Relaxed point defects in ZnMg2O3 (I4/mmm)

Each is one defect in a periodic cell, named by the atoms that it adds and removes. Nearby atoms may have rearranged, and its site needn't be the most stable one. Unless it was free, the lattice is the bulk crystal's, which may come from another functional.

O in place of one Zn atom (Mg26O40Zn12, charge -2), loosely relaxed in r2SCAN:
78
Lattice="-7.4786 1.4957 -6.3338 -1.4957 -7.4786 -6.3338 -7.4786 1.4957 6.3338" pbc="T T T"
O -8.974 -5.979 -10.395
O -10.47 -4.469 -8.455
O -7.467 -4.474 -8.461
Mg -8.961 -5.968 -8.407
Mg -5.975 -5.979 -8.431
Mg -8.965 -3 -8.433
O -8.963 -5.972 -6.344
O -5.997 -6.005 -6.334
O -3.117 -5.827 -6.304
Zn -13.586 -4.49 -6.333
Zn -10.48 -4.484 -6.333
Zn -7.463 -4.455 -6.344
Zn -4.528 -4.463 -6.339
O -11.96 -2.998 -6.331
O -8.964 -2.989 -6.338
O -5.982 -2.999 -6.343
Zn -10.525 -1.555 -6.319
Zn -7.468 -1.364 -6.336
O -9.149 -0.164 -6.075
Mg -8.951 -5.958 -4.304
Mg -2.953 -6.023 -4.269
Mg -15.003 -3.036 -4.278
Mg -3.008 -3.021 -4.26
Mg -6.025 0.042 -4.269
Mg -5.979 -5.979 -4.228
O -13.469 -4.484 -4.195
O -10.477 -4.479 -4.216
O -4.502 -4.472 -4.168
O -1.495 -4.484 -4.197
O -7.446 -4.448 -4.243
Mg -11.974 -3.001 -4.212
Mg -8.972 -2.978 -4.228
Mg -5.977 -2.964 -4.237
O -13.455 -1.487 -4.186
O -10.485 -1.516 -4.16
O -7.467 -1.49 -4.169
O -4.465 -1.505 -4.173
Mg -11.948 0.014 -4.221
O -10.472 1.515 -4.169
Mg -8.932 0.049 -4.143
O -8.84 -5.845 -2.367
Mg -1.555 -1.552 -2.243
O -14.969 -0.015 -2.16
O -11.96 0.002 -2.153
O -3.012 -0.008 -2.158
O -5.97 -5.969 -2.127
Mg -7.459 -4.463 -2.074
Mg -4.488 -4.49 -2.105
O -11.979 -2.992 -2.149
O -8.965 -2.972 -2.126
O -5.972 -2.977 -2.146
O -2.99 -2.998 -2.15
Mg -13.46 -1.478 -2.111
Mg -10.479 -1.518 -2.091
Mg -7.471 -1.493 -2.083
Mg -4.495 -1.487 -2.104
O -8.981 0 -2.105
O -5.976 -0.004 -2.121
Mg -10.491 1.511 -2.082
Mg -10.399 -4.575 -2.021
Mg -13.549 1.572 -2.023
O -0.701 -0.693 -0.805
O -7.385 -4.393 -0.002
Zn -8.973 -3.111 -0.001
Zn -5.978 -2.977 0.015
O -10.467 -1.464 0
O -7.485 -1.476 0.002
O -4.491 -1.502 -0.001
Zn -11.928 -0.011 -0.008
Zn -8.972 -0.008 -0.011
Zn -5.955 -0.004 0.002
Zn -2.863 0.022 0.002
O -13.317 1.37 0.028
O -10.438 1.52 0.002
Mg -7.461 -1.508 2.083
O -8.977 -0.003 2.096
O -5.976 -0.007 2.118
Mg -10.489 1.514 2.081

O in place of one Zn atom (Mg26O40Zn12, charge -4), loosely relaxed in r2SCAN:
78
Lattice="-7.4786 1.4957 -6.3338 -1.4957 -7.4786 -6.3338 -7.4786 1.4957 6.3338" pbc="T T T"
O -8.988 -5.958 -10.41
O -7.47 -4.473 -8.48
Mg -8.92 -2.966 -8.472
Mg -5.952 -5.996 -8.392
Mg -8.966 -5.946 -8.416
O -10.437 -4.405 -8.415
O -8.065 0.169 -6.947
O -8.952 -5.962 -6.371
Zn -7.453 -4.442 -6.365
O -11.948 -3.01 -6.357
Zn -10.518 -1.582 -6.429
O -6.041 -5.905 -6.334
O -3.018 -5.808 -6.341
Zn -13.54 -4.457 -6.323
Zn -10.466 -4.474 -6.347
Zn -4.542 -4.53 -6.328
O -8.949 -2.958 -6.346
O -6.011 -2.944 -6.345
Zn -7.467 -1.437 -6.261
O -10.096 -0.036 -5.56
Mg -11.743 0.06 -4.397
Mg -8.923 -5.95 -4.346
O -10.49 -4.485 -4.269
O -7.456 -4.413 -4.271
Mg -14.999 -3.027 -4.267
Mg -2.991 -3.001 -4.256
Mg -6.009 0.067 -4.268
Mg -5.979 -5.997 -4.226
Mg -2.988 -5.99 -4.219
O -13.443 -4.478 -4.165
O -1.517 -4.497 -4.217
O -4.493 -4.434 -4.19
Mg -11.988 -2.99 -4.211
Mg -8.99 -2.959 -4.223
Mg -5.976 -2.959 -4.239
O -13.458 -1.547 -4.223
O -7.486 -1.454 -4.175
O -4.452 -1.502 -4.14
Mg -8.95 0.075 -4.088
O -10.519 -1.72 -3.97
O -10.468 1.71 -3.94
O -8.947 -5.809 -2.448
Mg -1.402 -1.513 -2.303
O -14.913 -0.087 -2.334
Mg -10.405 -4.462 -2.174
O -6.007 -3.002 -2.215
O -2.961 -2.979 -2.163
Mg -13.429 -1.447 -2.171
O -5.983 0.032 -2.174
O -2.927 -0.003 -2.173
O -6.034 -5.925 -2.087
Mg -7.509 -4.483 -2.113
Mg -4.518 -4.48 -2.126
O -11.996 -3.031 -2.098
O -8.943 -2.976 -2.12
Mg -10.49 -1.517 -2.051
Mg -7.457 -1.492 -2.079
Mg -4.476 -1.467 -2.081
O -11.936 -0.022 -2.13
O -8.965 0.008 -2.079
Mg -10.559 1.525 -2.032
Mg -13.736 1.634 -1.839
Zn -2.028 -0.122 -0.195
O -4.842 -1.568 -0.141
O -7.41 -4.418 -0.005
Zn -8.952 -3.067 -0.003
Zn -6.039 -3.024 -0.007
O -10.519 -1.485 0.013
O -7.6 -1.488 -0.017
Zn -11.919 -0.03 -0.024
Zn -8.972 -0.002 -0.011
Zn -5.91 0.037 -0.012
O -10.391 1.518 0.004
O -13.158 1.414 0.106
Mg -7.377 -1.507 2.024
O -8.977 -0.009 2.055
O -5.964 0.022 2.06
Mg -10.475 1.502 2.073

O in place of one Zn atom (Mg26O40Zn12, charge -1, atomic moments summing to 0.9 μB), loosely relaxed in r2SCAN:
78
Lattice="-7.4786 1.4957 -6.3338 -1.4957 -7.4786 -6.3338 -7.4786 1.4957 6.3338" pbc="T T T"
Mg -5.989 -5.959 -8.47
O -10.473 -4.464 -8.457
O -7.462 -4.459 -8.469
Mg -8.961 -5.964 -8.414
Mg -8.964 -2.975 -8.443
O -8.966 -5.981 -6.345
O -5.997 -5.967 -6.34
O -3.122 -5.79 -6.348
Zn -13.595 -4.491 -6.341
Zn -10.477 -4.487 -6.339
Zn -7.484 -4.494 -6.339
Zn -4.5 -4.409 -6.339
O -11.966 -2.996 -6.342
O -8.939 -3.018 -6.337
O -5.96 -3.023 -6.341
Zn -10.558 -1.574 -6.346
Zn -7.331 -1.567 -6.33
O -8.927 -0.454 -6.067
Mg -8.956 -5.961 -4.287
Mg -2.943 -6.026 -4.279
Mg -15.005 -3.038 -4.288
Mg -6.026 0.037 -4.274
Mg -5.981 -5.967 -4.221
O -13.474 -4.476 -4.22
O -10.472 -4.464 -4.229
O -7.448 -4.467 -4.217
O -4.489 -4.473 -4.175
O -1.49 -4.484 -4.211
Mg -11.974 -2.991 -4.238
Mg -8.957 -2.984 -4.231
Mg -5.961 -2.982 -4.191
Mg -2.981 -2.997 -4.24
O -13.447 -1.472 -4.215
O -10.466 -1.507 -4.183
O -4.465 -1.499 -4.189
Mg -11.935 0.012 -4.233
O -10.447 1.499 -4.219
O -7.436 -1.522 -4.141
Mg -8.91 0.032 -4.126
O -7.477 1.491 -4.067
O -8.944 -5.945 -2.316
O -11.98 -2.973 -2.167
Mg -1.448 -1.417 -2.2
O -11.955 0.007 -2.159
O -3.011 0.045 -2.194
O -5.982 -5.983 -2.14
Mg -10.431 -4.502 -2.092
Mg -7.51 -4.516 -2.068
Mg -4.487 -4.492 -2.106
O -8.967 -2.982 -2.135
O -5.944 -2.982 -2.118
O -2.954 -2.956 -2.13
Mg -13.447 -1.484 -2.147
Mg -10.473 -1.505 -2.103
Mg -7.451 -1.51 -2.081
Mg -4.461 -1.467 -2.117
O -14.954 0.02 -2.145
O -8.979 -0.006 -2.099
O -5.964 0.003 -2.11
Mg -13.504 1.545 -2.07
Mg -10.476 1.513 -2.097
O -1.217 -0.664 -0.308
O -7.403 -4.407 -0.009
Zn -8.959 -3.096 -0.014
Zn -5.988 -2.982 -0.001
O -10.475 -1.458 -0.006
O -7.472 -1.482 -0.004
O -4.405 -1.46 -0.008
Zn -11.917 0.031 -0.005
Zn -8.971 -0.005 -0.006
Zn -5.979 -0.009 -0.009
Zn -3.027 0.142 -0.023
O -13.388 1.381 -0.005
O -10.459 1.532 -0.011
Mg -7.467 -1.498 2.079
O -8.973 0.003 2.092
O -5.958 -0.005 2.099
Mg -10.484 1.521 2.071

O in place of one Zn atom (Mg26O40Zn12, charge -3, atomic moments summing to 0.9 μB), loosely relaxed in r2SCAN:
78
Lattice="-7.4786 1.4957 -6.3338 -1.4957 -7.4786 -6.3338 -7.4786 1.4957 6.3338" pbc="T T T"
O -8.968 -5.916 -10.386
Mg -6.005 -5.971 -8.47
O -10.477 -4.461 -8.457
Mg -8.989 -2.973 -8.455
O -7.468 -4.453 -8.444
O -8.934 -5.971 -6.34
O -6.006 -5.976 -6.342
O -3.081 -5.872 -6.34
Zn -10.461 -4.492 -6.338
Zn -7.472 -4.496 -6.339
Zn -4.482 -4.46 -6.344
Zn -13.489 -4.404 -6.341
O -11.978 -3.021 -6.343
O -8.966 -2.997 -6.34
O -5.971 -3.006 -6.342
Zn -10.612 -1.584 -6.343
Zn -7.442 -1.633 -6.339
O -9.625 -0.014 -6.34
O -7.599 0.227 -6.349
Mg -8.87 0.107 -4.48
Mg -6.05 0.08 -4.398
Mg -2.959 -6.005 -4.269
Mg -15.002 -3.012 -4.271
Mg -11.953 0.021 -4.252
Mg -6.004 -5.976 -4.214
O -10.476 -4.456 -4.221
O -7.467 -4.457 -4.234
O -4.501 -4.473 -4.206
O -1.501 -4.476 -4.201
O -13.457 -4.45 -4.187
Mg -11.986 -2.991 -4.215
Mg -8.986 -2.972 -4.226
Mg -5.966 -2.967 -4.217
Mg -2.968 -2.979 -4.205
O -13.477 -1.491 -4.186
O -10.506 -1.54 -4.19
O -7.475 -1.514 -4.185
O -4.455 -1.516 -4.167
O -10.489 1.55 -4.178
O -8.969 -5.914 -2.299
O -5.983 -5.942 -2.161
O -6 -2.991 -2.167
O -3.026 -3.034 -2.162
O -14.954 -0.024 -2.165
O -11.937 -0.019 -2.184
O -3.013 0.054 -2.171
Mg -10.436 -4.51 -2.075
Mg -7.53 -4.504 -2.074
Mg -4.504 -4.487 -2.137
O -11.976 -2.978 -2.146
O -8.983 -2.975 -2.148
Mg -13.443 -1.472 -2.134
Mg -10.447 -1.478 -2.147
Mg -7.485 -1.47 -2.131
Mg -4.475 -1.478 -2.099
O -8.973 0.004 -2.148
O -5.986 0.01 -2.147
Mg -10.473 1.496 -2.115
Mg -7.486 1.497 -2.099
Mg -1.393 -1.392 -1.87
Mg -13.537 1.576 -1.943
O -7.406 -4.384 -0.006
Zn -8.985 -3.093 -0.008
Zn -6.051 -2.957 -0.011
O -10.463 -1.492 -0.008
O -7.558 -1.471 -0.007
O -4.705 -1.507 -0.009
Zn -11.826 -0.049 -0.011
Zn -8.959 -0.008 -0.005
Zn -6.013 -0.003 -0.009
Zn -3.022 0.147 -0.007
O -12.964 1.439 -0.004
O -10.311 1.495 -0.009
Mg -7.486 -1.471 2.116
O -8.975 0.001 2.139
O -5.988 0.011 2.13
Mg -10.469 1.496 2.098
Mg -7.489 1.496 2.084

Mg in place of one O atom (Mg27O38Zn13, charge +2), loosely relaxed in r2SCAN:
78
Lattice="-7.4786 1.4957 -6.3338 -1.4957 -7.4786 -6.3338 -7.4786 1.4957 6.3338" pbc="T T T"
Zn -8.96 -5.973 -12.629
O -8.981 -5.968 -10.581
Mg -8.984 -5.941 -8.567
Mg -5.963 -5.923 -8.516
O -10.466 -4.486 -8.508
O -7.495 -4.483 -8.505
Mg -8.979 -2.99 -8.445
O -5.987 -5.959 -6.354
Zn -10.351 -4.588 -6.351
O -3.011 -5.95 -6.312
Zn -7.636 -4.595 -6.348
Zn -13.455 -4.464 -6.345
Zn -4.552 -4.485 -6.315
O -11.922 -3.032 -6.349
O -8.975 -2.977 -6.339
O -6.04 -3.023 -6.333
Zn -10.442 -1.549 -6.347
Zn -7.489 -1.511 -6.333
O -8.97 -0.023 -6.331
Mg -3.011 -5.952 -4.254
Mg -14.948 -2.981 -4.258
Mg -11.953 -2.989 -4.269
Mg -3.004 -3.019 -4.255
Mg -8.983 -0.002 -4.262
Mg -5.968 0.005 -4.271
Mg -6.01 -5.948 -4.238
O -13.456 -4.473 -4.232
O -4.509 -4.481 -4.195
O -1.489 -4.458 -4.231
Mg -6.003 -2.995 -4.238
Mg -8.964 -2.927 -4.232
O -13.45 -1.472 -4.21
O -10.466 -1.49 -4.2
O -7.468 -1.473 -4.198
O -4.453 -1.499 -4.247
Mg -11.95 -0.01 -4.229
O -10.508 1.506 -4.233
O -10.468 -4.439 -4.127
O -7.49 -4.436 -4.127
Mg -8.98 -5.679 -3.825
O -2.952 -2.989 -2.19
Mg -4.408 -1.564 -2.206
Mg -10.536 -1.543 -2.179
O -8.984 0.029 -2.179
O -5.969 0.028 -2.204
Mg -10.509 1.565 -2.167
O -6.007 -5.964 -2.141
Mg -4.468 -4.492 -2.099
O -11.996 -2.974 -2.148
O -8.971 -2.954 -2.1
O -5.952 -2.948 -2.114
Mg -13.482 -1.503 -2.086
Mg -7.468 -1.47 -2.121
Mg -1.487 -1.503 -2.069
O -14.953 0.014 -2.139
O -11.97 0.018 -2.128
O -2.997 -0.002 -2.124
Mg -13.465 1.508 -2.071
O -8.982 -5.942 -1.976
Mg -10.53 -4.418 -2.01
Mg -7.413 -4.407 -2.017
Zn -9.451 -0.07 -0.287
Zn -5.501 -0.112 -0.325
O -7.453 -4.42 0.018
Zn -8.967 -2.984 -0.001
Zn -5.942 -3.012 0.007
O -10.549 -1.572 -0.014
O -4.404 -1.595 -0.004
O -7.454 -1.343 -0.018
Zn -12.107 -0.01 -0.001
Zn -2.863 -0.004 0.013
O -13.46 1.504 0
O -10.493 1.539 -0.022
Mg -7.455 0.438 0.708
O -8.882 0.101 2.062
O -6.07 0.092 2.096
Mg -10.457 1.531 2.085
Mg -7.466 -1.579 2.174

Mg in place of one O atom (Mg27O38Zn13, charge +4), loosely relaxed in r2SCAN:
78
Lattice="-7.4786 1.4957 -6.3338 -1.4957 -7.4786 -6.3338 -7.4786 1.4957 6.3338" pbc="T T T"
O -10.486 -4.529 -8.497
O -7.581 -4.529 -8.493
Mg -9.003 -2.967 -8.476
Mg -6.046 -5.994 -8.403
Zn -14.021 -4.436 -6.707
Zn -10.137 -4.474 -6.537
O -12.072 -2.889 -6.36
O -6.041 -5.981 -6.327
O -3.03 -6.032 -6.276
Zn -7.432 -4.474 -6.308
Zn -4.535 -4.489 -6.326
O -6.034 -2.956 -6.314
O -9.008 -2.939 -6.33
Zn -10.522 -1.465 -6.347
Zn -7.533 -1.487 -6.312
O -8.987 0.045 -6.264
Zn -12.171 -4.532 -5.466
Mg -6.069 -5.969 -4.249
Mg -3.208 -5.847 -4.232
O -1.568 -4.569 -4.191
O -13.607 -4.468 -4.168
O -10.626 -4.505 -4.225
O -7.576 -4.458 -4.233
O -4.594 -4.464 -4.19
Mg -9.043 -2.973 -4.242
Mg -6.044 -2.995 -4.226
Mg -3.047 -3.048 -4.225
Mg -14.89 -2.824 -4.212
O -4.503 -1.558 -4.167
O -10.546 -1.495 -4.177
O -13.505 -1.43 -4.167
O -7.529 -1.425 -4.196
Mg -5.884 -0.165 -4.223
Mg -9.163 -0.137 -4.225
Mg -12.024 0.055 -4.228
O -10.453 1.502 -4.193
Mg -12.016 -2.729 -4.016
O -6.04 -5.978 -2.19
Mg -7.613 -4.393 -2.217
O -9.071 -2.981 -2.159
O -8.973 0.039 -2.186
O -6.051 0.018 -2.181
Mg -13.549 1.426 -2.188
Mg -10.568 -4.468 -2.09
Mg -4.569 -4.453 -2.106
O -12.042 -2.977 -2.073
O -6.084 -2.996 -2.12
O -3.046 -3.01 -2.115
Mg -1.534 -1.563 -2.051
Mg -7.543 -1.484 -2.109
O -15.008 -0.012 -2.117
O -12.019 0.016 -2.12
O -3.045 -0.027 -2.073
Mg -10.504 1.475 -2.119
Mg -13.527 -1.457 -2.038
Mg -10.503 -1.467 -2.042
Mg -4.565 -1.538 -2.039
Mg -7.485 1.427 -1.928
Zn -9.064 -2.98 -0.009
Zn -6.074 -2.943 -0.013
O -10.51 -1.518 0.019
O -7.535 -1.503 -0.002
O -4.54 -1.495 0.019
Zn -9.004 -0.056 0.039
Zn -12.016 -0.042 -0.014
Zn -6.006 -0.026 0.034
Zn -3.063 0 0.02
O -10.51 1.336 -0.035
O -7.697 -4.51 0.094
O -7.506 1.448 0.057
O -13.635 1.559 0.083
Mg -7.525 -1.485 2.101
O -6.024 0.007 2.128
Mg -7.522 1.47 2.114
O -8.992 -0.073 2.182
Mg -10.452 1.187 2.339
O -7.533 1.506 4.181
Mg -7.659 1.507 6.131

Mg in place of one O atom (Mg27O38Zn13, charge -2), loosely relaxed in r2SCAN:
78
Lattice="-7.4786 1.4957 -6.3338 -1.4957 -7.4786 -6.3338 -7.4786 1.4957 6.3338" pbc="T T T"
O -8.914 -5.976 -10.657
Mg -8.711 -5.989 -8.75
O -10.468 -4.603 -8.603
O -7.415 -4.456 -8.599
Mg -5.947 -5.989 -8.396
Mg -8.964 -3.035 -8.383
Zn -7.892 -4.835 -6.386
Zn -13.443 -4.475 -6.35
O -2.937 -5.964 -6.327
O -5.824 -5.933 -6.341
Zn -4.506 -4.463 -6.313
O -11.949 -2.964 -6.294
O -5.903 -2.936 -6.319
O -8.919 -2.672 -6.277
Zn -7.38 -1.499 -6.314
Zn -10.465 -1.379 -6.324
O -8.994 0.096 -6.324
Zn -10.28 -4.083 -5.932
Mg -6.045 -5.952 -4.321
Mg -2.998 -5.992 -4.283
Mg -14.887 -2.965 -4.307
Mg -5.973 -3.008 -4.254
Mg -12.006 0.009 -4.293
Mg -8.96 0.02 -4.283
Mg -5.901 -0.047 -4.315
O -10.51 1.499 -4.271
O -13.419 -4.491 -4.203
O -7.499 -4.46 -4.179
O -4.478 -4.496 -4.175
O -1.484 -4.513 -4.169
O -13.42 -1.508 -4.165
O -10.454 -1.469 -4.172
O -7.435 -1.469 -4.163
O -4.435 -1.517 -4.207
Mg -11.973 -2.954 -4.13
Mg -3.019 -3.048 -4.135
Mg -8.887 -2.907 -4.141
O -10.495 -4.388 -3.96
O -5.912 -0.035 -2.29
O -8.949 0.118 -2.272
Mg -10.663 1.509 -2.301
O -6.017 -5.959 -2.225
O -5.954 -3.007 -2.167
O -11.984 -0.014 -2.207
O -8.971 -5.969 -2.116
Mg -7.454 -4.477 -2.113
Mg -4.469 -4.539 -2.093
O -3.017 -3.053 -2.088
O -11.944 -2.952 -2.09
O -8.93 -2.935 -2.102
Mg -13.448 -1.515 -2.05
Mg -7.435 -1.451 -2.066
Mg -4.49 -1.487 -2.106
Mg -10.43 -1.444 -2.08
O -14.926 -0.022 -2.098
O -2.988 -0.004 -2.126
Mg -13.482 1.5 -2.099
Mg -10.479 -4.463 -2.016
Mg -1.505 -1.518 -1.999
Mg -8.852 1.481 -0.731
O -10.737 1.505 -0.195
O -7.425 -4.565 -0.032
Zn -8.951 -3.087 0.004
Zn -5.888 -3.015 -0.032
O -10.453 -1.569 0.041
O -4.486 -1.5 -0.02
Zn -11.917 -0.039 -0.02
Zn -3.052 0.018 -0.019
Zn -6.402 0.229 -0.029
O -13.498 1.482 -0.027
O -7.4 -1.802 0.054
Zn -8.824 -0.407 0.444
Mg -10.421 1.489 2.06
Mg -7.41 -1.573 2.216
O -6.016 -0.004 2.17
Mg -7.572 1.492 2.155
O -9.014 -0.126 2.409
Zn -7.466 1.485 6.301

Mg in place of one O atom (Mg27O38Zn13, charge +3, atomic moments summing to 0.5 μB), relaxed in r2SCAN:
78
Lattice="-7.4786 1.4957 -6.3338 -1.4957 -7.4786 -6.3338 -7.4786 1.4957 6.3338" pbc="T T T"
Zn -8.956 -5.97 -12.617
O -8.984 -5.971 -10.585
Mg -8.983 -5.945 -8.596
Mg -5.972 -5.93 -8.514
O -10.462 -4.5 -8.481
O -7.506 -4.494 -8.482
Mg -8.983 -2.999 -8.447
O -6.057 -5.939 -6.351
Zn -7.491 -4.452 -6.353
O -11.945 -3.002 -6.352
O -3.031 -5.959 -6.31
Zn -13.472 -4.459 -6.343
Zn -10.489 -4.456 -6.346
Zn -4.537 -4.502 -6.321
O -8.982 -3.057 -6.336
O -6.023 -3.002 -6.336
Zn -10.432 -1.541 -6.348
Zn -7.482 -1.484 -6.327
O -8.966 -0.047 -6.331
Mg -3.017 -5.957 -4.253
Mg -14.947 -2.982 -4.259
Mg -11.968 -2.981 -4.258
Mg -3.002 -3.024 -4.259
O -4.444 -1.496 -4.252
Mg -8.984 -0.011 -4.263
Mg -5.963 0.002 -4.275
Mg -6.015 -5.952 -4.237
O -13.452 -4.475 -4.232
O -10.466 -4.453 -4.162
O -4.512 -4.483 -4.203
O -1.493 -4.467 -4.227
O -7.503 -4.448 -4.168
Mg -5.993 -2.984 -4.232
Mg -8.97 -2.936 -4.224
O -13.453 -1.472 -4.203
O -10.467 -1.497 -4.206
O -7.47 -1.48 -4.208
Mg -11.95 -0.012 -4.234
O -10.51 1.504 -4.239
Mg -8.985 -5.682 -3.786
O -2.95 -2.998 -2.186
Mg -10.535 -1.551 -2.179
Mg -4.403 -1.571 -2.211
O -8.969 0.037 -2.172
O -5.984 0.035 -2.198
Mg -10.509 1.56 -2.168
O -6.006 -5.959 -2.138
Mg -4.482 -4.483 -2.115
O -11.997 -2.986 -2.146
O -8.977 -2.962 -2.102
O -5.957 -2.95 -2.126
Mg -13.467 -1.494 -2.096
Mg -7.471 -1.476 -2.124
Mg -1.487 -1.51 -2.065
O -14.953 0.007 -2.123
O -11.962 0.018 -2.132
O -2.999 -0.006 -2.117
Mg -13.458 1.507 -2.066
Mg -10.532 -4.428 -2.01
Mg -7.421 -4.406 -2.017
O -8.985 -5.951 -1.949
Zn -9.452 -0.088 -0.288
Zn -5.484 -0.13 -0.334
O -7.456 -4.413 0.019
Zn -8.972 -2.999 -0.001
Zn -5.954 -3.003 0.007
O -10.547 -1.585 -0.015
O -4.394 -1.604 -0.004
O -7.444 -1.343 -0.021
Zn -12.092 -0.007 -0.005
Zn -2.858 -0.025 0.015
O -13.441 1.508 0
O -10.437 1.555 -0.022
Mg -7.442 0.408 0.716
O -8.857 0.117 2.045
O -6.087 0.107 2.092
Mg -10.453 1.525 2.085
Mg -7.47 -1.598 2.19

Mg in place of one O atom (Mg27O38Zn13, charge +1, atomic moments summing to 0.7 μB), loosely relaxed in r2SCAN:
78
Lattice="-7.4786 1.4957 -6.3338 -1.4957 -7.4786 -6.3338 -7.4786 1.4957 6.3338" pbc="T T T"
Zn -8.958 -5.97 -12.628
O -8.986 -5.974 -10.567
Mg -8.968 -5.977 -8.544
Mg -5.923 -5.891 -8.548
O -10.476 -4.5 -8.496
O -7.484 -4.499 -8.488
Mg -8.995 -3.014 -8.411
O -5.794 -5.883 -6.361
O -11.936 -2.993 -6.351
O -2.957 -5.941 -6.308
Zn -10.301 -4.705 -6.33
Zn -7.619 -4.686 -6.342
Zn -13.46 -4.426 -6.347
Zn -4.492 -4.422 -6.315
O -8.982 -3 -6.331
O -6.03 -3.002 -6.332
Zn -10.462 -1.54 -6.346
Zn -7.502 -1.532 -6.327
O -8.982 -0.014 -6.333
Mg -14.956 -2.989 -4.254
Mg -11.95 -2.97 -4.286
O -4.45 -1.503 -4.252
Mg -8.988 -0.001 -4.263
Mg -5.972 0 -4.298
Mg -6.008 -5.953 -4.242
Mg -3.008 -5.955 -4.236
O -13.454 -4.459 -4.238
O -7.494 -4.455 -4.159
O -4.495 -4.467 -4.18
O -1.509 -4.489 -4.182
Mg -6.004 -2.995 -4.247
Mg -2.993 -3.008 -4.248
Mg -8.98 -2.937 -4.241
O -13.464 -1.478 -4.2
O -10.477 -1.467 -4.215
O -7.484 -1.483 -4.206
Mg -11.991 0.023 -4.246
O -10.505 1.509 -4.226
O -10.491 -4.431 -4.117
Mg -9.013 -5.703 -3.854
O -5.938 -0.008 -2.3
O -2.962 -2.984 -2.177
O -11.971 -2.949 -2.171
Mg -4.429 -1.559 -2.213
Mg -10.517 -1.514 -2.178
O -8.984 0.021 -2.176
Mg -10.525 1.565 -2.159
O -6.008 -5.949 -2.147
Mg -4.472 -4.49 -2.087
O -8.977 -2.96 -2.132
O -5.971 -2.958 -2.13
Mg -13.474 -1.501 -2.075
Mg -7.472 -1.48 -2.107
Mg -1.497 -1.502 -2.067
O -14.974 -0.005 -2.104
O -11.977 0.018 -2.141
O -2.992 0.005 -2.138
Mg -13.474 1.512 -2.066
O -8.997 -5.94 -1.984
Mg -10.512 -4.41 -2.023
Mg -7.437 -4.418 -2.036
Zn -5.425 0.06 -0.422
Zn -9.419 0.019 -0.241
O -7.453 -4.442 0.015
Zn -8.968 -2.978 0.001
Zn -5.972 -2.959 0.002
O -10.531 -1.525 -0.02
O -7.569 -1.493 0.023
O -4.436 -1.543 -0.029
Zn -12.105 0.006 -0.011
Zn -2.846 0.019 0.013
O -13.494 1.508 -0.007
O -10.609 1.544 -0.025
Mg -7.347 0.294 0.702
O -8.87 0.072 2.073
Mg -10.463 1.533 2.078
Mg -7.498 -1.63 2.228
O -6.1 0.062 2.216

Mg in place of one O atom (Mg27O38Zn13, charge -1, atomic moments summing to 0.7 μB), loosely relaxed in r2SCAN:
78
Lattice="-7.4786 1.4957 -6.3338 -1.4957 -7.4786 -6.3338 -7.4786 1.4957 6.3338" pbc="T T T"
O -8.924 -5.975 -10.666
Mg -8.731 -5.991 -8.771
O -10.466 -4.601 -8.587
O -7.435 -4.47 -8.56
Mg -5.951 -5.988 -8.408
Mg -8.962 -3.018 -8.393
Zn -7.871 -4.767 -6.366
O -2.985 -5.958 -6.331
O -5.947 -5.947 -6.34
Zn -13.429 -4.496 -6.34
Zn -4.531 -4.471 -6.317
O -11.945 -2.977 -6.3
O -5.916 -2.949 -6.321
O -8.91 -2.649 -6.284
Zn -7.376 -1.474 -6.325
Zn -10.464 -1.355 -6.331
O -8.992 0.101 -6.333
Zn -10.271 -4.031 -5.96
Mg -6.036 -5.957 -4.295
Mg -3.004 -5.989 -4.281
Mg -14.892 -2.966 -4.307
Mg -5.977 -3.007 -4.255
Mg -11.999 0.002 -4.283
Mg -8.968 0.018 -4.283
Mg -5.907 -0.048 -4.308
O -10.513 1.502 -4.268
O -13.435 -4.489 -4.192
O -7.5 -4.47 -4.183
O -4.484 -4.502 -4.187
O -1.485 -4.505 -4.175
Mg -3.024 -3.039 -4.153
O -13.423 -1.516 -4.157
O -10.456 -1.477 -4.171
O -7.437 -1.462 -4.159
O -4.448 -1.517 -4.199
Mg -11.978 -2.96 -4.135
Mg -8.882 -2.902 -4.143
O -10.503 -4.423 -4.006
O -5.925 -0.019 -2.252
Mg -10.638 1.5 -2.282
O -6.002 -5.975 -2.194
O -5.954 -3.013 -2.167
O -11.973 -0.008 -2.185
O -8.951 0.114 -2.244
O -8.973 -5.97 -2.114
Mg -7.45 -4.483 -2.105
Mg -4.471 -4.533 -2.098
O -11.953 -2.967 -2.088
O -3.009 -3.04 -2.104
O -8.941 -2.948 -2.108
Mg -10.441 -1.456 -2.08
Mg -7.432 -1.466 -2.07
Mg -4.494 -1.491 -2.103
O -14.932 -0.01 -2.116
O -2.994 -0.001 -2.121
Mg -13.476 1.496 -2.097
Mg -10.482 -4.466 -2.033
Mg -13.451 -1.512 -2.048
Mg -1.505 -1.512 -2.03
Mg -8.803 1.493 -0.723
O -10.647 1.492 -0.101
O -7.429 -4.575 -0.031
Zn -8.954 -3.118 -0.001
Zn -5.889 -3.03 -0.032
O -7.402 -1.816 0.048
O -10.435 -1.545 0.035
O -4.499 -1.491 -0.016
Zn -11.913 -0.034 -0.013
Zn -3.061 0.03 -0.02
Zn -6.344 0.199 -0.021
O -13.466 1.479 -0.026
Zn -8.797 -0.457 0.383
Mg -10.451 1.491 2.085
Mg -7.399 -1.574 2.205
O -6.006 -0.002 2.167
Mg -7.541 1.499 2.178
O -9.008 -0.069 2.33
Zn -7.469 1.481 6.297
